Relaxed structures from a DFT study of these cases:
- an N vacancy with added S near the interface of Si3N4 on Si(001)
- an N vacancy near the interface of Si3N4 on Si(001)

They can include metastable forms and reference structures, such as a clean host or a free molecule. Learned potentials proposed many of the starting structures, and made any amorphous part.

A periodic cell (H18N71Si163, charge -3), relaxed in r2SCAN:
252
Lattice="11.5491 0 0 0 11.5491 0 0.5542 0.4135 28.1478" pbc="T T T"
N 6.851 3.521 0.003
N 11.396 5.007 0.042
Si 6.575 8.936 0.039
N 6.569 10.625 0.106
H 0.128 5.957 0.253
N 4.038 3.92 0.438
N 4.167 0.21 0.548
Si 9.719 0.444 0.794
Si 9.93 4.542 0.963
Si 9.723 8.449 0.973
Si 2.475 3.459 1.126
Si 5.638 3.794 1.202
Si 2.557 11.516 1.225
Si 2.826 7.732 1.317
Si 5.654 11.408 1.399
Si 5.216 7.826 1.533
Si 9.975 2.366 2.208
Si 2.133 5.673 2.333
Si 9.778 6.38 2.36
Si 5.893 5.802 2.499
Si 9.636 10.203 2.471
Si 5.993 1.919 2.566
Si 2.168 9.641 2.566
Si 2.268 1.809 2.684
Si 5.723 9.674 2.914
Si 8.038 2.176 3.709
Si 0.191 6.062 3.694
Si 0.206 2.158 3.779
Si 7.881 6.053 3.76
Si 0.105 9.893 3.76
Si 3.971 5.787 3.879
Si 7.83 9.857 3.939
Si 4.143 1.951 4.038
Si 3.848 9.74 4.208
Si 0.196 4.121 5.107
Si 7.939 4.09 5.117
Si 0.176 7.936 5.142
Si 0.169 0.238 5.189
Si 7.899 0.285 5.212
Si 7.859 7.898 5.235
Si 4.052 3.946 5.303
Si 3.951 7.713 5.325
Si 4.007 0.138 5.473
Si 9.843 4.08 6.517
Si 9.814 0.206 6.591
Si 2.071 4.049 6.573
Si 6.029 4.061 6.564
Si 2.023 7.86 6.623
Si 5.938 7.86 6.601
Si 9.815 7.881 6.551
Si 2.019 0.216 6.68
Si 6.013 0.214 6.67
Si 9.824 2.173 7.911
Si 9.819 5.974 7.935
Si 9.811 9.801 7.936
Si 2.057 2.167 7.983
Si 5.983 2.172 7.976
Si 2.063 5.952 7.973
Si 5.975 5.959 7.968
Si 2.071 9.791 7.972
Si 5.974 9.789 7.963
Si 4.02 2.177 9.302
Si 7.922 2.188 9.312
Si 11.701 2.176 9.348
Si 4.018 5.988 9.303
Si 7.897 5.992 9.324
Si 11.715 5.968 9.347
Si 4.021 9.807 9.306
Si 7.89 9.788 9.325
Si 11.717 9.783 9.348
Si 4.025 0.213 10.61
Si 7.898 0.223 10.606
Si 11.726 0.208 10.637
Si 4.008 4.096 10.691
Si 7.884 4.1 10.721
Si 11.726 4.09 10.745
Si 4.018 7.89 10.71
Si 7.883 7.885 10.738
Si 11.733 7.867 10.753
Si 5.961 0.258 11.931
Si 2.111 0.246 11.975
Si 9.806 11.719 11.975
Si 2.118 4.119 12.104
Si 5.922 4.113 12.054
Si 9.804 4.114 12.092
Si 2.121 7.897 12.132
Si 5.934 7.894 12.091
Si 9.804 7.862 12.114
Si 5.874 2.149 13.337
Si 9.813 2.103 13.278
Si 5.976 9.919 13.302
Si 2.151 2.147 13.373
Si 9.829 9.829 13.395
Si 2.092 9.913 13.368
Si 5.899 5.976 13.524
Si 2.149 5.992 13.59
Si 9.809 5.984 13.57
Si 7.858 2.039 14.54
Si 11.729 2.083 14.616
Si 4.056 10.132 14.625
Si 7.875 9.79 14.693
Si 4.022 2.213 14.833
Si 11.742 9.897 14.788
Si 7.817 5.885 14.898
Si 11.757 6.011 14.964
Si 4.065 6.023 15.072
Si 4.117 8.291 15.975
Si 7.837 11.758 15.967
Si 11.646 0.301 16.131
Si 7.888 3.781 16.06
Si 11.756 3.889 16.071
Si 7.769 7.899 16.136
Si 3.875 0.344 16.252
Si 11.864 8.046 16.252
Si 4.044 3.955 16.483
Si 9.827 3.188 17.249
H 9.578 9.793 17.208
Si 9.746 8.298 17.288
Si 9.668 0.718 17.359
Si 2.377 8.77 17.432
Si 5.964 11.732 17.367
Si 5.905 8.566 17.464
Si 6.179 3.262 17.609
Si 1.943 3.372 17.564
Si 1.811 0.489 17.736
N 6.06 10.167 18.184
N 2.092 10.291 18.323
N 6.267 1.583 18.435
N 2.793 7.458 18.546
N 9.807 4.022 18.838
H 6.399 6.697 18.798
N 5.672 7.407 18.751
N 6.673 4.345 18.946
N 1.376 4.478 18.934
H 11.601 7.142 18.875
H 6.828 10.134 18.868
N 4.05 5.111 19.434
Si 4.194 6.848 19.398
Si 1.367 7.317 19.519
N 11.084 9.847 19.486
Si 9.848 11.094 19.485
Si 9.809 8.639 19.595
Si 8.251 4.055 19.655
Si 11.361 4.158 19.69
Si 1.208 10.142 19.818
Si 0.533 1.076 20.113
N 8.659 9.945 20.069
Si 6.421 1.681 20.183
Si 5.394 4.298 20.175
Si 2.493 4.885 20.226
N 11.938 2.739 20.529
N 10.447 0.619 20.632
N 7.833 2.603 20.599
N 1.603 8.701 20.555
N 5.123 2.701 20.7
N 1.762 6.313 20.801
H 9.861 1.416 20.86
H 3.978 10.219 20.893
N 9.32 7.69 20.991
H 6.121 8.649 21.02
N 1.518 11.435 20.983
N 8.421 5.016 21.088
N 11 4.975 21.225
N 4.162 7.167 21.186
N 6.005 0.533 21.473
Si 2.574 7.71 21.52
H 6.524 5.795 21.6
Si 8.339 9.137 21.583
N 5.799 5.091 21.663
Si 9.652 6.084 21.668
N 3.097 4.344 21.783
N 6.612 9.159 21.756
N 4.001 10.367 21.905
Si 11.257 3.387 21.96
Si 8.3 3.561 21.983
Si 4.904 1.764 22.134
Si 4.29 5.688 22.186
Si 5.714 10.543 22.274
Si 2.66 11.428 22.287
N 3.2 1.533 22.362
N 9.78 2.756 22.383
H 11.604 8.709 22.434
Si 2.525 3.067 22.796
H 11.039 11.505 22.788
N 11.326 7.948 23.044
N 0.834 2.973 23.148
N 2.427 8.064 23.116
N 8.968 9.489 23.214
N 9.334 6.359 23.413
N 7.987 3.77 23.702
N 8.237 0.906 23.84
N 5.462 2.004 23.796
Si 9.834 8.043 23.815
N 10.913 11.465 23.804
Si 9.108 2.382 23.894
N 4.229 5.916 23.895
Si 1.121 7.408 23.924
N 2.148 10.808 23.879
N 6.066 10.795 23.988
N 1.375 5.761 24.05
H 4.467 7.895 24.221
Si 9.245 11.037 24.156
N 3.084 3.495 24.345
Si 2.692 9.208 24.341
Si 6.603 0.851 24.427
H 0.602 5.236 24.446
Si 8.409 5.285 24.464
Si 2.835 5.171 24.713
N 4.327 8.778 24.702
Si 11.998 2.712 24.787
Si 0.81 11.501 24.782
N 7.06 6.267 24.861
N 10.293 2.476 25.049
Si 4.473 2.764 25.039
Si 5.509 5.608 24.992
N 1.418 8.389 25.337
Si 5.582 9.739 25.274
N 1.295 1.461 25.513
N 10.11 8.364 25.544
N 5.243 4.108 25.763
N 11.964 4.059 25.848
N 8.819 10.806 25.835
N 9.126 4.84 25.998
N 6.592 0.986 26.169
Si 10.331 3.688 26.227
N 11.892 10.682 26.153
N 3.933 1.7 26.284
N 6.998 8.811 26.257
Si 11.675 9.003 26.267
Si 8.831 9.196 26.34
Si 6.783 7.049 26.419
N 2.822 5.316 26.452
N 5.21 6.487 26.542
N 4.77 10.553 26.505
Si 2.313 1.694 26.916
Si 5.05 0.611 26.981
Si 4.448 5.036 27.044
H 4.076 10.006 26.996
Si 8.019 11.915 27.013
Si 1.422 4.551 27.119
H 10.32 3.237 27.616
Si 8.595 5.057 27.666
N 7.814 6.562 27.655
Si 12.007 11.052 27.83
N 9.059 1.311 27.865
N 2.066 3.164 27.901
H 2.997 8.337 28.033
N 8.853 8.983 28.05
N 11.615 9.215 28.03
N 2.05 11.866 27.974
H 7.736 2.965 28.098
H 8.393 7.294 28.056

A periodic cell (H18N71Si163, charge -2, net moment 1 μB), relaxed in r2SCAN:
252
Lattice="11.5491 0 0 0 11.5491 0 0.5542 0.4135 28.1478" pbc="T T T"
N 6.857 3.518 0.01
N 11.402 5.005 0.049
Si 6.574 8.934 0.032
N 6.572 10.623 0.11
H 0.117 5.966 0.236
N 4.039 3.921 0.442
N 4.169 0.212 0.553
Si 9.721 0.443 0.791
Si 9.932 4.54 0.96
Si 9.723 8.449 0.97
Si 2.478 3.456 1.124
Si 5.64 3.793 1.201
Si 2.559 11.516 1.225
Si 2.824 7.729 1.319
Si 5.657 11.407 1.398
Si 5.217 7.829 1.535
Si 9.974 2.364 2.208
Si 2.131 5.668 2.332
Si 9.777 6.376 2.36
Si 5.891 5.803 2.498
Si 9.634 10.2 2.472
Si 5.995 1.917 2.567
Si 2.17 9.641 2.569
Si 2.27 1.808 2.688
Si 5.723 9.676 2.918
Si 8.039 2.175 3.714
Si 0.19 6.063 3.693
Si 0.207 2.159 3.779
Si 7.879 6.054 3.761
Si 0.104 9.894 3.76
Si 3.97 5.784 3.879
Si 7.83 9.857 3.944
Si 4.146 1.948 4.042
Si 3.848 9.744 4.211
Si 0.191 4.122 5.107
Si 7.936 4.091 5.116
Si 0.173 7.937 5.139
Si 0.169 0.238 5.188
Si 7.898 0.285 5.216
Si 7.858 7.897 5.235
Si 4.051 3.944 5.301
Si 3.952 7.713 5.319
Si 4.008 0.139 5.48
Si 9.838 4.083 6.517
Si 9.814 0.207 6.593
Si 2.069 4.052 6.568
Si 6.026 4.059 6.564
Si 2.023 7.864 6.616
Si 5.936 7.86 6.599
Si 9.814 7.881 6.551
Si 2.017 0.221 6.681
Si 6.014 0.214 6.674
Si 9.82 2.175 7.914
Si 9.816 5.976 7.939
Si 9.812 9.8 7.94
Si 2.049 2.173 7.984
Si 5.981 2.172 7.979
Si 2.059 5.956 7.968
Si 5.972 5.961 7.967
Si 2.071 9.793 7.971
Si 5.974 9.787 7.966
Si 4.014 2.182 9.299
Si 7.918 2.187 9.316
Si 11.695 2.18 9.349
Si 4.013 5.992 9.299
Si 7.893 5.992 9.325
Si 11.714 5.97 9.346
Si 4.021 9.809 9.304
Si 7.891 9.787 9.327
Si 11.718 9.783 9.349
Si 4.021 0.217 10.605
Si 7.896 0.222 10.607
Si 11.723 0.21 10.634
Si 4.003 4.099 10.688
Si 7.881 4.101 10.721
Si 11.722 4.094 10.746
Si 4.017 7.893 10.707
Si 7.883 7.885 10.739
Si 11.733 7.867 10.753
Si 5.956 0.261 11.929
Si 2.108 0.247 11.972
Si 9.804 11.718 11.974
Si 2.115 4.12 12.105
Si 5.916 4.115 12.053
Si 9.801 4.116 12.094
Si 2.121 7.897 12.134
Si 5.931 7.899 12.093
Si 9.805 7.86 12.116
Si 9.811 2.103 13.275
Si 5.87 2.152 13.334
Si 5.967 9.926 13.306
Si 2.15 2.146 13.371
Si 9.824 9.829 13.394
Si 2.087 9.916 13.368
Si 5.899 5.979 13.524
Si 2.149 5.99 13.592
Si 9.808 5.983 13.575
Si 7.855 2.042 14.533
Si 11.727 2.081 14.611
Si 4.047 10.135 14.63
Si 7.869 9.793 14.691
Si 4.019 2.217 14.83
Si 11.736 9.893 14.786
Si 7.815 5.887 14.9
Si 11.758 6.009 14.965
Si 4.066 6.023 15.07
Si 4.115 8.293 15.975
Si 7.83 11.761 15.961
Si 11.639 0.299 16.126
Si 7.888 3.779 16.058
Si 11.756 3.885 16.069
Si 7.767 7.901 16.136
Si 3.87 0.351 16.256
Si 11.863 8.043 16.251
Si 4.044 3.956 16.486
Si 9.826 3.188 17.249
H 9.585 9.793 17.191
Si 9.746 8.299 17.288
Si 9.662 0.716 17.352
Si 2.376 8.765 17.433
Si 5.962 11.735 17.368
Si 5.904 8.568 17.464
Si 6.182 3.263 17.614
Si 1.944 3.374 17.566
Si 1.797 0.488 17.737
N 6.061 10.169 18.179
N 2.092 10.292 18.317
N 6.266 1.585 18.433
N 2.79 7.453 18.543
N 5.668 7.406 18.745
N 9.81 4.021 18.836
H 6.401 6.704 18.803
N 6.676 4.347 18.944
N 1.378 4.477 18.931
H 11.6 7.139 18.872
H 6.824 10.137 18.869
N 4.051 5.108 19.43
Si 4.192 6.845 19.397
Si 1.365 7.312 19.519
N 11.086 9.847 19.476
Si 9.848 11.092 19.48
Si 9.81 8.64 19.596
Si 8.253 4.055 19.655
Si 11.363 4.158 19.691
Si 1.21 10.138 19.816
Si 0.542 1.079 20.113
N 8.662 9.946 20.068
Si 6.423 1.681 20.185
Si 5.396 4.299 20.177
Si 2.495 4.882 20.227
N 11.947 2.74 20.529
N 10.454 0.626 20.612
N 7.836 2.603 20.597
N 1.602 8.697 20.552
N 5.125 2.7 20.699
H 9.867 1.421 20.845
N 1.763 6.309 20.8
H 3.981 10.216 20.894
N 9.322 7.691 20.989
H 6.121 8.645 21.025
N 1.522 11.433 20.977
N 8.424 5.015 21.087
N 11.001 4.974 21.224
N 4.162 7.165 21.183
N 6.006 0.532 21.473
Si 2.574 7.708 21.52
H 6.527 5.797 21.6
Si 8.34 9.137 21.584
N 5.801 5.093 21.662
Si 9.654 6.084 21.669
N 3.101 4.343 21.784
N 6.614 9.159 21.756
N 4.003 10.365 21.905
Si 11.26 3.386 21.961
Si 8.303 3.559 21.982
Si 4.906 1.763 22.134
Si 4.292 5.688 22.187
Si 5.716 10.542 22.275
Si 2.663 11.427 22.286
N 3.201 1.532 22.36
N 9.783 2.752 22.381
H 11.605 8.713 22.44
Si 2.527 3.066 22.797
H 11.042 11.501 22.79
N 11.327 7.946 23.043
N 0.836 2.973 23.149
N 2.428 8.063 23.115
N 8.97 9.488 23.216
N 9.335 6.359 23.412
N 7.992 3.769 23.701
N 8.239 0.905 23.843
N 5.462 2.003 23.797
Si 9.836 8.043 23.816
N 10.915 11.464 23.805
Si 9.111 2.381 23.893
N 4.231 5.915 23.896
Si 1.122 7.406 23.924
N 2.149 10.808 23.878
N 6.067 10.794 23.989
N 1.376 5.76 24.051
H 4.467 7.894 24.226
Si 9.246 11.037 24.157
N 3.085 3.495 24.347
Si 2.692 9.207 24.339
Si 6.604 0.851 24.427
H 0.603 5.235 24.445
Si 8.411 5.285 24.463
Si 2.837 5.171 24.714
N 4.326 8.778 24.705
Si 12 2.711 24.788
Si 0.812 11.5 24.782
N 7.063 6.267 24.865
N 10.295 2.476 25.049
Si 4.475 2.764 25.04
Si 5.511 5.607 24.993
N 1.419 8.388 25.337
Si 5.58 9.741 25.275
N 1.296 1.46 25.517
N 10.112 8.363 25.545
N 5.245 4.107 25.766
N 8.822 10.805 25.839
N 11.966 4.058 25.851
N 9.127 4.84 26
N 6.593 0.985 26.172
Si 10.333 3.688 26.226
N 11.895 10.681 26.154
N 3.934 1.702 26.289
N 6.999 8.811 26.265
Si 11.677 9.001 26.265
Si 8.834 9.195 26.341
Si 6.785 7.047 26.421
N 2.824 5.314 26.455
N 5.211 6.486 26.546
N 4.773 10.553 26.511
Si 2.314 1.694 26.917
Si 5.051 0.612 26.982
Si 4.45 5.036 27.044
H 4.067 10.01 26.991
Si 8.02 11.914 27.013
Si 1.424 4.551 27.12
H 10.32 3.237 27.616
Si 8.596 5.056 27.665
N 7.812 6.56 27.663
Si 12.01 11.05 27.828
N 9.057 1.311 27.872
N 2.065 3.163 27.907
H 2.998 8.333 28.035
N 11.617 9.215 28.033
N 2.05 11.866 27.98
H 7.743 2.962 28.104
H 8.397 7.291 28.056
N 8.854 8.981 28.052

A periodic cell (H18N71Si163, charge +1), relaxed in r2SCAN:
252
Lattice="11.5491 0 0 0 11.5491 0 0.5542 0.4135 28.1478" pbc="T T T"
N 6.823 3.502 0.033
N 11.369 5.015 0.065
Si 6.555 8.93 0.062
N 6.563 10.617 0.141
H 0.061 5.985 0.233
N 4.014 3.947 0.456
N 4.159 0.209 0.572
Si 9.709 0.438 0.81
Si 9.912 4.531 0.983
Si 9.71 8.431 0.991
Si 2.457 3.475 1.141
Si 5.61 3.794 1.219
Si 2.806 7.737 1.333
Si 2.554 11.523 1.252
Si 5.645 11.408 1.419
Si 5.198 7.83 1.561
Si 9.965 2.357 2.224
Si 2.113 5.677 2.343
Si 9.761 6.367 2.381
Si 5.875 5.804 2.513
Si 9.621 10.191 2.485
Si 5.981 1.918 2.583
Si 2.164 9.647 2.589
Si 2.269 1.819 2.705
Si 5.714 9.678 2.94
Si 8.03 2.174 3.725
Si 0.181 6.068 3.703
Si 0.204 2.16 3.79
Si 7.865 6.055 3.775
Si 0.097 9.9 3.768
Si 3.957 5.784 3.889
Si 7.821 9.858 3.961
Si 4.142 1.947 4.063
Si 3.84 9.749 4.231
Si 0.191 4.125 5.109
Si 7.932 4.092 5.119
Si 0.17 7.944 5.137
Si 0.171 0.242 5.195
Si 7.897 0.287 5.226
Si 7.856 7.897 5.243
Si 4.051 3.946 5.306
Si 3.952 7.714 5.322
Si 4.009 0.141 5.501
Si 9.838 4.085 6.511
Si 9.817 7.886 6.548
Si 9.817 0.209 6.597
Si 2.069 4.058 6.566
Si 6.027 4.06 6.563
Si 2.023 7.873 6.612
Si 5.936 7.862 6.601
Si 2.018 0.23 6.692
Si 6.021 0.215 6.687
Si 9.83 2.183 7.91
Si 9.831 5.979 7.926
Si 9.822 9.8 7.942
Si 2.053 2.184 7.989
Si 5.993 2.18 7.981
Si 2.064 5.963 7.959
Si 5.981 5.962 7.963
Si 2.078 9.796 7.972
Si 5.987 9.784 7.971
Si 4.027 2.197 9.295
Si 7.933 2.197 9.31
Si 11.701 2.191 9.348
Si 4.02 5.999 9.285
Si 7.913 5.99 9.302
Si 11.723 5.971 9.335
Si 4.033 9.814 9.298
Si 7.907 9.78 9.329
Si 11.729 9.786 9.348
Si 4.039 0.225 10.587
Si 7.92 0.229 10.585
Si 11.736 0.218 10.622
Si 4.022 4.118 10.68
Si 7.916 4.117 10.707
Si 11.735 4.105 10.74
Si 4.036 7.895 10.694
Si 7.914 7.862 10.726
Si 11.748 7.861 10.74
Si 2.127 0.259 11.949
Si 5.983 0.276 11.898
Si 9.819 0.181 11.96
Si 5.953 4.15 12.026
Si 2.131 4.127 12.09
Si 9.826 4.127 12.099
Si 9.83 7.842 12.114
Si 2.137 7.886 12.115
Si 5.962 7.882 12.069
Si 6.037 9.917 13.241
Si 9.824 2.113 13.268
Si 2.16 2.154 13.35
Si 5.912 2.187 13.276
Si 2.107 9.914 13.323
Si 9.838 9.826 13.356
Si 5.936 5.988 13.54
Si 2.183 5.985 13.586
Si 9.853 5.982 13.604
Si 7.862 2.087 14.516
Si 4.111 10.06 14.515
Si 11.74 2.076 14.599
Si 4.066 2.271 14.748
Si 7.908 9.832 14.68
Si 11.746 9.908 14.728
Si 7.858 5.921 14.922
Si 11.827 5.984 14.996
Si 4.083 5.994 15.078
Si 7.854 0.256 15.938
Si 4.203 8.278 15.937
Si 4.068 0.326 16.02
Si 11.644 0.279 16.103
Si 7.866 3.812 16.061
Si 11.768 3.841 16.109
Si 7.819 7.957 16.155
Si 0.444 8.085 16.21
Si 4.056 3.91 16.516
Si 9.79 3.235 17.247
Si 9.883 8.373 17.198
Si 2.113 0.404 17.311
Si 9.646 0.793 17.342
Si 2.517 8.841 17.411
H 9.735 9.854 17.432
Si 6.012 11.758 17.367
Si 5.943 8.58 17.487
Si 1.954 3.264 17.62
Si 6.176 3.284 17.644
N 6.053 10.193 18.184
N 2.336 10.406 18.282
N 6.234 1.604 18.444
N 2.828 7.524 18.508
H 11.688 6.94 18.55
N 9.763 4.018 18.848
H 6.357 6.655 18.751
N 5.691 7.427 18.776
H 6.73 10.174 18.949
N 1.365 4.249 19.026
N 6.656 4.364 18.978
Si 1.312 7.342 19.329
N 11.485 11.174 19.258
N 4.008 5.152 19.422
Si 4.182 6.889 19.41
Si 9.476 8.273 19.511
Si 9.77 11.229 19.508
Si 8.222 4.031 19.707
Si 11.298 3.998 19.729
Si 1.36 10.367 19.74
N 8.917 9.787 20.028
Si 6.382 1.713 20.206
Si 5.356 4.358 20.203
Si 2.449 4.92 20.229
N 1.334 8.776 20.334
N 11.7 2.509 20.538
Si 11.666 0.806 20.577
N 7.816 2.576 20.622
N 5.114 2.761 20.739
N 1.645 6.376 20.658
H 6.196 8.767 20.902
H 3.995 10.371 20.891
N 10.038 0.42 21.04
N 9.197 7.538 21.008
N 4.018 7.26 21.149
N 1.532 11.468 21.107
N 10.993 4.87 21.243
N 8.393 4.953 21.156
Si 2.39 7.795 21.397
N 5.988 0.578 21.492
H 9.473 1.137 21.474
H 6.487 5.876 21.637
Si 8.396 9.123 21.632
N 6.676 9.276 21.645
N 5.716 5.223 21.651
Si 9.643 5.973 21.748
N 3.025 4.434 21.795
N 4.004 10.42 21.912
Si 11.198 3.299 21.999
Si 8.254 3.503 22.045
Si 4.911 1.817 22.181
Si 4.205 5.802 22.196
Si 5.721 10.586 22.283
N 3.215 1.602 22.391
Si 2.703 11.499 22.377
N 9.727 2.725 22.479
H 11.493 8.736 22.495
Si 2.509 3.119 22.816
H 11.041 11.332 22.873
N 11.243 7.89 22.996
N 2.298 8.165 23
N 0.817 2.939 23.155
N 8.972 9.45 23.244
N 9.329 6.293 23.471
N 5.456 2.011 23.84
N 7.924 3.738 23.761
N 8.222 0.885 23.895
N 4.182 5.984 23.91
Si 1.074 7.42 23.878
Si 9.806 7.984 23.875
N 2.166 10.86 23.926
N 10.912 11.415 23.877
Si 9.063 2.373 23.993
N 1.358 5.782 24.029
N 6.056 10.785 23.997
H 4.408 7.874 24.242
Si 9.238 11.024 24.214
Si 2.651 9.226 24.298
N 3.07 3.536 24.359
H 0.58 5.265 24.43
Si 6.584 0.841 24.47
Si 8.363 5.248 24.522
Si 2.805 5.208 24.739
N 4.279 8.794 24.658
Si 11.985 2.72 24.814
Si 0.817 11.512 24.842
N 7.039 6.275 24.885
Si 5.471 5.647 25.003
N 10.285 2.462 25.105
Si 4.451 2.787 25.07
N 1.381 8.4 25.282
Si 5.536 9.733 25.281
N 1.282 1.479 25.554
N 10.098 8.348 25.575
N 5.208 4.146 25.775
N 11.95 4.086 25.847
N 8.811 10.787 25.879
N 9.094 4.811 26.044
N 6.575 0.972 26.204
N 11.918 10.67 26.2
N 3.918 1.721 26.316
Si 10.329 3.69 26.27
N 6.976 8.81 26.287
Si 11.673 8.995 26.285
Si 8.815 9.177 26.379
N 2.79 5.35 26.474
Si 6.76 7.051 26.45
N 4.738 10.555 26.514
N 5.173 6.524 26.554
Si 5.025 0.612 27.002
Si 2.298 1.712 26.956
H 4.012 10.024 26.979
Si 8.005 11.906 27.048
Si 1.397 4.571 27.135
Si 4.419 5.071 27.062
H 10.366 3.245 27.662
Si 8.562 5.041 27.703
N 7.779 6.546 27.689
N 9.048 1.312 27.888
N 2.041 3.187 27.928
Si 12.009 11.041 27.871
H 2.988 8.343 28.048
N 2.039 11.881 28.015
H 7.712 2.947 28.132
H 8.356 7.274 28.1
N 8.833 8.961 28.084
N 11.607 9.194 28.055
